Relaxed crystal structures

MgCoTe3 (P4/mmm), relaxed in r2SCAN+rVV10:
{"group": "P4/mmm", "cell": {"a": 3.731, "c": 8.43}, "sites": [["Mg", "1a", 0, 0, 0], ["Co", "1d", 0.5, 0.5, 0.5], ["Te", "1b", 0, 0, 0.5], ["Te", "2h", 0.5, 0.5, 0.1928]]}

MgCoTe3 (C2/m), relaxed in r2SCAN+rVV10:
{"group": "C2/m", "cell": {"a": 19.763, "b": 4.004, "c": 8.658, "beta": 133.38}, "sites": [["Mg", "4i", 0.1269, 0, 0.4333], ["Co", "4i", 0.6788, 0, 0.0339], ["Te", "4i", 0.4928, 0, 0.1534], ["Te", "4i", 0.2178, 0, 0.2808], ["Te", "4i", 0.8456, 0, 0.189]]}

MgCoTe3 (P21), relaxed in r2SCAN+rVV10:
{"group": "P2_1", "cell": {"a": 6.535, "b": 6.35, "c": 26.21, "beta": 84.3}, "sites": [["Co", "2a", 0.0495, -0.0052, 0.0614], ["Co", "2a", 0.5503, 0.4965, 0.0608], ["Te", "2a", 0.1807, 0.3604, 0.0878], ["Te", "2a", 0.6812, 0.1321, 0.0857], ["Te", "2a", 0.9175, 0.6311, 0.0342], ["Te", "2a", 0.4194, 0.8606, 0.0341], ["Co", "2a", 0.6431, 0, 0.1781], ["Co", "2a", 0.1553, 0.4928, 0.1802], ["Te", "2a", 0.7814, 0.3514, 0.2124], ["Te", "2a", 0.2753, 0.1301, 0.2092], ["Te", "2a", 0.5185, 0.6293, 0.1553], ["Te", "2a", 0.0164, 0.8538, 0.1568], ["Te", "2a", 0.2051, 0.5955, 0.2741], ["Mg", "2a", 0.5747, 0.4943, 0.3112], ["Mg", "2a", 0.1154, -0.0092, 0.3132], ["Te", "2a", 0.7879, 0.7621, 0.3734], ["Te", "2a", 0.3227, 0.2314, 0.3803], ["Mg", "2a", 0.023, 0.4962, 0.4325], ["Mg", "2a", 0.5245, 0.9778, 0.4447], ["Te", "2a", 0.2316, 0.7364, 0.5012]]}

MgFeTe3 (P21), no spin, relaxed in r2SCAN+rVV10:
{"group": "P2_1", "cell": {"a": 6.523, "b": 6.285, "c": 24.415, "beta": 97.03}, "sites": [["Fe", "2a", 0.103, 0, 0.064], ["Fe", "2a", 0.6026, 0.5003, 0.0641], ["Te", "2a", 0.2611, 0.3638, 0.0923], ["Te", "2a", 0.7623, 0.1372, 0.0921], ["Te", "2a", 0.9448, 0.6376, 0.0354], ["Te", "2a", 0.445, 0.8629, 0.0354], ["Fe", "2a", 0.8144, 0.0064, 0.1906], ["Fe", "2a", 0.3107, 0.4949, 0.1913], ["Te", "2a", 0.9644, 0.3715, 0.2172], ["Te", "2a", 0.4682, 0.1307, 0.2155], ["Te", "2a", 0.6526, 0.6415, 0.1636], ["Te", "2a", 0.1524, 0.8593, 0.1637], ["Te", "2a", 0.4333, 0.5679, 0.3019], ["Te", "2a", 0.9342, 0.9505, 0.3054], ["Mg", "2a", 0.3425, 0.1292, 0.3209], ["Mg", "2a", 0.8261, 0.3856, 0.3239], ["Mg", "2a", 0.2075, 0.7267, 0.3841], ["Te", "2a", 0.9627, 0.4596, 0.4355], ["Te", "2a", 0.4851, 0.0239, 0.4329], ["Mg", "2a", 0.2566, 0.2357, 0.505]]}

MgCoTe3 (P21), relaxed in r2SCAN+rVV10:
{"group": "P2_1", "cell": {"a": 6.594, "b": 6.401, "c": 24.551, "beta": 96.57}, "sites": [["Co", "2a", 0.1025, -0.002, 0.0646], ["Co", "2a", 0.6017, 0.4992, 0.0648], ["Te", "2a", 0.2557, 0.3647, 0.0928], ["Te", "2a", 0.7571, 0.1334, 0.0919], ["Te", "2a", 0.9474, 0.6326, 0.0359], ["Te", "2a", 0.4476, 0.8649, 0.0358], ["Co", "2a", 0.81, 0.0046, 0.1928], ["Co", "2a", 0.3064, 0.4923, 0.1943], ["Te", "2a", 0.9518, 0.373, 0.2204], ["Te", "2a", 0.459, 0.124, 0.2178], ["Te", "2a", 0.6532, 0.6394, 0.166], ["Te", "2a", 0.152, 0.8579, 0.166], ["Te", "2a", 0.433, 0.5587, 0.3076], ["Te", "2a", 0.9395, 0.9549, 0.3117], ["Mg", "2a", 0.3336, 0.1359, 0.3244], ["Mg", "2a", 0.8197, 0.3757, 0.3291], ["Mg", "2a", 0.2104, 0.7324, 0.388], ["Te", "2a", 0.9678, 0.4641, 0.4378], ["Te", "2a", 0.4891, 0.0255, 0.4343], ["Mg", "2a", 0.2579, 0.2367, 0.505]]}

MgCoTe3 (P21), relaxed in r2SCAN+rVV10:
{"group": "P2_1", "cell": {"a": 6.578, "b": 6.382, "c": 49.872, "beta": 88.74}, "sites": [["Co", "2a", 0.0684, -0.0007, 0.0316], ["Co", "2a", 0.5683, 0.4997, 0.0316], ["Te", "2a", 0.2084, 0.3644, 0.0455], ["Te", "2a", 0.7084, 0.1346, 0.0455], ["Te", "2a", 0.9283, 0.6346, 0.0177], ["Te", "2a", 0.4284, 0.8644, 0.0176], ["Co", "2a", 0.7053, -0.0004, 0.0946], ["Co", "2a", 0.2051, 0.4991, 0.0947], ["Te", "2a", 0.8454, 0.3643, 0.1087], ["Te", "2a", 0.346, 0.1347, 0.1087], ["Te", "2a", 0.5653, 0.6348, 0.0808], ["Te", "2a", 0.0654, 0.8639, 0.0809], ["Co", "2a", 0.3436, -0.0006, 0.1578], ["Co", "2a", 0.8426, 0.5, 0.1579], ["Te", "2a", 0.4825, 0.3655, 0.1718], ["Te", "2a", 0.9846, 0.1345, 0.1712], ["Te", "2a", 0.2038, 0.6336, 0.1439], ["Te", "2a", 0.7035, 0.8657, 0.1439], ["Co", "2a", 0.9862, 0.0057, 0.2207], ["Co", "2a", 0.4817, 0.4933, 0.2216], ["Te", "2a", 0.1146, 0.374, 0.2344], ["Te", "2a", 0.6235, 0.1248, 0.233], ["Te", "2a", 0.8427, 0.6403, 0.2077], ["Te", "2a", 0.3415, 0.8589, 0.2076], ["Te", "2a", 0.5513, 0.5584, 0.2771], ["Te", "2a", 0.0574, 0.9576, 0.2795], ["Mg", "2a", 0.4486, 0.1326, 0.2854], ["Mg", "2a", 0.9305, 0.3816, 0.2879], ["Mg", "2a", 0.2896, 0.7314, 0.3168], ["Te", "2a", 0.0169, 0.4702, 0.3415], ["Te", "2a", 0.5458, 0.0228, 0.3393], ["Mg", "2a", 0.2764, 0.2359, 0.373], ["Mg", "2a", 0.7727, 0.7491, 0.3706], ["Te", "2a", 0.517, 0.5019, 0.4036], ["Te", "2a", 0.0144, 0.99, 0.4043], ["Mg", "2a", 0.7603, 0.248, 0.4355], ["Mg", "2a", 0.2608, 0.7442, 0.4364], ["Te", "2a", 0.0051, 0.4934, 0.4681], ["Te", "2a", 0.5057, 0.9984, 0.4679], ["Mg", "2a", 0.2503, 0.2459, 0.5003]]}

MgCoTe3 (P-3), relaxed in r2SCAN+rVV10:
{"group": "P-3", "cell": {"a": 7.704, "c": 31.507}, "sites": [["Co", "1a", 0, 0, 0], ["Co", "3e", 0.5, 0, 0], ["Te", "2d", "2/3", "1/3", 0.0401], ["Te", "6g", 0.1668, 0.3334, 0.0401], ["Te", "2d", "1/3", "2/3", 0.1314], ["Te", "6g", 0.8349, 0.6658, 0.1311], ["Co", "2c", 0, 0, 0.1713], ["Co", "6g", 0.4982, 0.0014, 0.1715], ["Te", "2d", "2/3", "1/3", 0.2122], ["Te", "6g", 0.1694, 0.333, 0.2105], ["Te", "6g", 0.3355, 0.0021, 0.3236], ["Mg", "6g", 0.6667, -0.0018, 0.3522], ["Mg", "6g", 0.3352, 0.0019, 0.4162], ["Te", "6g", 0.6667, -0.0016, 0.4447]]}

MgCoTe3 (Pmn21), relaxed in r2SCAN+rVV10:
{"group": "Pmn2_1", "cell": {"a": 3.994, "b": 72.453, "c": 6.544}, "sites": [["Co", "2a", 0, 0.7308, -0.0013], ["Co", "2a", 0, 0.8021, -0.0003], ["Co", "2a", 0, 0.8739, -0.0007], ["Co", "2a", 0, 0.946, -0.0009], ["Co", "2a", 0, 0.018, -0.001], ["Co", "2a", 0, 0.0901, -0.0007], ["Co", "2a", 0, 0.1621, -0.0007], ["Co", "2a", 0, 0.2345, 0], ["Te", "2a", 0, 0.7451, 0.3628], ["Te", "2a", 0, 0.7155, 0.644], ["Te", "2a", 0, 0.8177, 0.3658], ["Te", "2a", 0, 0.7858, 0.6348], ["Te", "2a", 0, 0.8898, 0.3651], ["Te", "2a", 0, 0.858, 0.6333], ["Te", "2a", 0, 0.9619, 0.3649], ["Te", "2a", 0, 0.93, 0.6335], ["Te", "2a", 0, 0.0339, 0.3648], ["Te", "2a", 0, 0.0021, 0.6331], ["Te", "2a", 0, 0.106, 0.3651], ["Te", "2a", 0, 0.0741, 0.6334], ["Te", "2a", 0, 0.178, 0.3648], ["Te", "2a", 0, 0.1462, 0.6338], ["Te", "2a", 0, 0.2498, 0.3712], ["Te", "2a", 0, 0.2184, 0.635], ["Mg", "2a", 0, 0.6828, 0.3841], ["Mg", "2a", 0, 0.6804, 0.8976], ["Mg", "2a", 0, 0.37, 0.3878], ["Mg", "2a", 0, 0.3701, 0.891], ["Mg", "2a", 0, 0.5779, 0.3894], ["Mg", "2a", 0, 0.5779, 0.8898], ["Mg", "2a", 0, 0.474, 0.3896], ["Mg", "2a", 0, 0.474, 0.8897], ["Te", "2a", 0, 0.2986, 0.6271], ["Te", "2a", 0, 0.3357, 0.133], ["Te", "2a", 0, 0.6473, 0.1402], ["Te", "2a", 0, 0.6122, 0.6397], ["Te", "2a", 0, 0.4044, 0.6396], ["Te", "2a", 0, 0.4397, 0.1397], ["Te", "2a", 0, 0.5436, 0.1397], ["Te", "2a", 0, 0.5084, 0.6397]]}

MgCoTe3 (P21), relaxed in r2SCAN+rVV10:
{"group": "P2_1", "cell": {"a": 6.332, "b": 6.364, "c": 51.074, "beta": 89.99}, "sites": [["Co", "2a", -0.0004, 0.5, 0.031], ["Co", "2a", 0.5002, -0.0001, 0.031], ["Te", "2a", 0.3693, 0.3697, 0.0472], ["Te", "2a", 0.1305, 0.8698, 0.0472], ["Te", "2a", 0.6303, 0.6304, 0.0149], ["Te", "2a", 0.8695, 0.1305, 0.0149], ["Co", "2a", -0.0006, 0.0018, 0.0931], ["Co", "2a", 0.5001, 0.5014, 0.0932], ["Te", "2a", 0.3701, 0.1316, 0.1093], ["Te", "2a", 0.1295, 0.6316, 0.1093], ["Te", "2a", 0.6301, 0.8709, 0.0771], ["Te", "2a", 0.8695, 0.3711, 0.077], ["Co", "2a", -0.0019, 0.4983, 0.1557], ["Co", "2a", 0.5013, -0.0014, 0.1557], ["Te", "2a", 0.3686, 0.3696, 0.1712], ["Te", "2a", 0.1311, 0.8704, 0.1707], ["Te", "2a", 0.6297, 0.6293, 0.1397], ["Te", "2a", 0.8693, 0.1301, 0.1395], ["Co", "2a", 0.0059, -0.0005, 0.217], ["Co", "2a", 0.4935, 0.4972, 0.2183], ["Te", "2a", 0.3707, 0.1318, 0.2335], ["Te", "2a", 0.127, 0.64, 0.2325], ["Te", "2a", 0.6341, 0.8677, 0.2039], ["Te", "2a", 0.8648, 0.3665, 0.204], ["Te", "2a", 0.5593, 0.5844, 0.2764], ["Te", "2a", 0.9654, 0.0963, 0.2796], ["Mg", "2a", 0.1239, 0.5085, 0.2856], ["Mg", "2a", 0.4028, 0.9852, 0.2873], ["Mg", "2a", 0.7385, 0.3387, 0.3171], ["Te", "2a", 0.4713, 0.0651, 0.3408], ["Te", "2a", 0.0292, 0.6062, 0.3389], ["Mg", "2a", 0.2411, 0.3364, 0.3722], ["Mg", "2a", 0.7532, 0.8329, 0.3705], ["Te", "2a", 0.5057, 0.5812, 0.4033], ["Te", "2a", 0.9953, 0.0807, 0.404], ["Mg", "2a", 0.2527, 0.8306, 0.4353], ["Mg", "2a", 0.7483, 0.3315, 0.4362], ["Te", "2a", 0.4978, 0.0806, 0.468], ["Te", "2a", 0.0024, 0.582, 0.4677], ["Mg", "2a", 0.2486, 0.3313, 0.5002]]}

MgCoTe3 (R-3), relaxed in r2SCAN+rVV10:
{"group": "R-3", "cell": {"a": 7.011, "c": 17.126}, "sites": [["Mg", "6c", 0, 0, 0.3608], ["Co", "6c", 0, 0, 0.1658], ["Te", "18f", 0.3347, 0.0404, 0.2447]]}

MgCoTe3 (Pmn21), relaxed in r2SCAN+rVV10:
{"group": "Pmn2_1", "cell": {"a": 4.016, "b": 75.975, "c": 6.294}, "sites": [["Co", "2a", 0, 0.7401, 0], ["Co", "2a", 0, 0.8088, 0.009], ["Co", "2a", 0, 0.8782, 0.0093], ["Co", "2a", 0, 0.9478, 0.0093], ["Co", "2a", 0, 0.0174, 0.0093], ["Co", "2a", 0, 0.087, 0.0093], ["Co", "2a", 0, 0.1565, 0.0091], ["Co", "2a", 0, 0.2261, 0.0097], ["Te", "2a", 0, 0.7542, 0.366], ["Te", "2a", 0, 0.7258, 0.6415], ["Te", "2a", 0, 0.8241, 0.3741], ["Te", "2a", 0, 0.7932, 0.6458], ["Te", "2a", 0, 0.8936, 0.3739], ["Te", "2a", 0, 0.8629, 0.6445], ["Te", "2a", 0, 0.9632, 0.3739], ["Te", "2a", 0, 0.9324, 0.6448], ["Te", "2a", 0, 0.0328, 0.3738], ["Te", "2a", 0, 0.002, 0.6447], ["Te", "2a", 0, 0.1023, 0.3738], ["Te", "2a", 0, 0.0716, 0.6448], ["Te", "2a", 0, 0.1719, 0.3731], ["Te", "2a", 0, 0.1412, 0.6449], ["Te", "2a", 0, 0.2413, 0.3773], ["Te", "2a", 0, 0.2107, 0.6454], ["Te", "2a", 0, 0.2902, 0.5927], ["Mg", "2a", 0, 0.2981, 0.0221], ["Te", "2a", 0, 0.6764, 0.5997], ["Mg", "2a", 0, 0.6814, 0.0596], ["Te", "2a", 0, 0.3476, 0.5923], ["Mg", "2a", 0, 0.3507, 0.0482], ["Te", "2a", 0, 0.6227, 0.5954], ["Mg", "2a", 0, 0.6247, 0.0598], ["Te", "2a", 0, 0.4033, 0.5927], ["Mg", "2a", 0, 0.4047, 0.0541], ["Te", "2a", 0, 0.5682, 0.5939], ["Mg", "2a", 0, 0.5692, 0.0582], ["Te", "2a", 0, 0.4585, 0.5931], ["Mg", "2a", 0, 0.4592, 0.0562], ["Te", "2a", 0, 0.5135, 0.5935], ["Mg", "2a", 0, 0.5141, 0.0572]]}

MgCoTe3 (P21), relaxed in r2SCAN+rVV10:
{"group": "P2_1", "cell": {"a": 4.022, "b": 6.287, "c": 75.999, "beta": 89.44}, "sites": [["Co", "2a", 0.8091, 0, 0.7403], ["Co", "2a", 0.7858, 0.0098, 0.8089], ["Co", "2a", 0.7738, 0.0104, 0.8783], ["Co", "2a", 0.7601, 0.0105, 0.9478], ["Co", "2a", 0.7468, 0.0105, 0.0174], ["Co", "2a", 0.7332, 0.0104, 0.0869], ["Co", "2a", 0.719, 0.0103, 0.1565], ["Co", "2a", 0.706, 0.01, 0.226], ["Te", "2a", 0.7937, 0.366, 0.7543], ["Te", "2a", 0.7386, 0.643, 0.726], ["Te", "2a", 0.7859, 0.375, 0.8241], ["Te", "2a", 0.79, 0.6462, 0.7933], ["Te", "2a", 0.7707, 0.3749, 0.8937], ["Te", "2a", 0.7769, 0.6457, 0.8629], ["Te", "2a", 0.7571, 0.375, 0.9632], ["Te", "2a", 0.763, 0.646, 0.9324], ["Te", "2a", 0.7437, 0.375, 0.0328], ["Te", "2a", 0.7493, 0.646, 0.002], ["Te", "2a", 0.7296, 0.375, 0.1023], ["Te", "2a", 0.7363, 0.646, 0.0715], ["Te", "2a", 0.7172, 0.3744, 0.1718], ["Te", "2a", 0.7225, 0.646, 0.1411], ["Te", "2a", 0.6917, 0.378, 0.2413], ["Te", "2a", 0.7118, 0.6459, 0.2107], ["Te", "2a", 0.8281, 0.5926, 0.2908], ["Mg", "2a", 0.7738, 0.0238, 0.2982], ["Te", "2a", 0.7172, 0.5964, 0.6763], ["Mg", "2a", 0.7041, 0.0565, 0.6812], ["Te", "2a", 0.7795, 0.5895, 0.3477], ["Mg", "2a", 0.7756, 0.0467, 0.3508], ["Te", "2a", 0.7288, 0.5924, 0.6226], ["Mg", "2a", 0.7246, 0.058, 0.6246], ["Te", "2a", 0.769, 0.5899, 0.4033], ["Mg", "2a", 0.767, 0.0529, 0.4047], ["Te", "2a", 0.7375, 0.591, 0.5682], ["Mg", "2a", 0.7365, 0.0568, 0.5691], ["Te", "2a", 0.758, 0.5903, 0.4585], ["Mg", "2a", 0.7574, 0.055, 0.4592], ["Te", "2a", 0.7476, 0.5906, 0.5134], ["Mg", "2a", 0.7472, 0.0559, 0.5141]]}

MgCoTe3 (P21/m), relaxed in r2SCAN+rVV10:
{"group": "P2_1/m", "cell": {"a": 6.38, "b": 3.931, "c": 39.122, "beta": 93.22}, "sites": [["Mg", "2e", 0.124, 0.25, 0.3167], ["Mg", "2e", 0.176, 0.25, 0.4201], ["Mg", "2e", 0.2925, 0.25, 0.5271], ["Mg", "2e", 0.325, 0.25, 0.6351], ["Co", "2e", 0.6433, 0.25, 0.788], ["Co", "2e", 0.7114, 0.25, 0.9304], ["Co", "2e", 0.7876, 0.25, 0.0699], ["Co", "2e", 0.8643, 0.25, 0.2086], ["Te", "2e", 0.065, 0.25, 0.9632], ["Te", "2e", 0.1419, 0.25, 0.1024], ["Te", "2e", 0.2055, 0.25, 0.2451], ["Te", "2e", 0.2826, 0.25, 0.7594], ["Te", "2e", 0.3599, 0.25, 0.8971], ["Te", "2e", 0.4358, 0.25, 0.0366], ["Te", "2e", 0.5049, 0.25, 0.1778], ["Te", "2e", 0.6861, 0.25, 0.3129], ["Te", "2e", 0.7289, 0.25, 0.4198], ["Te", "2e", 0.7551, 0.25, 0.527], ["Te", "2e", 0.7801, 0.25, 0.634], ["Te", "2e", 0.9898, 0.25, 0.8243]]}
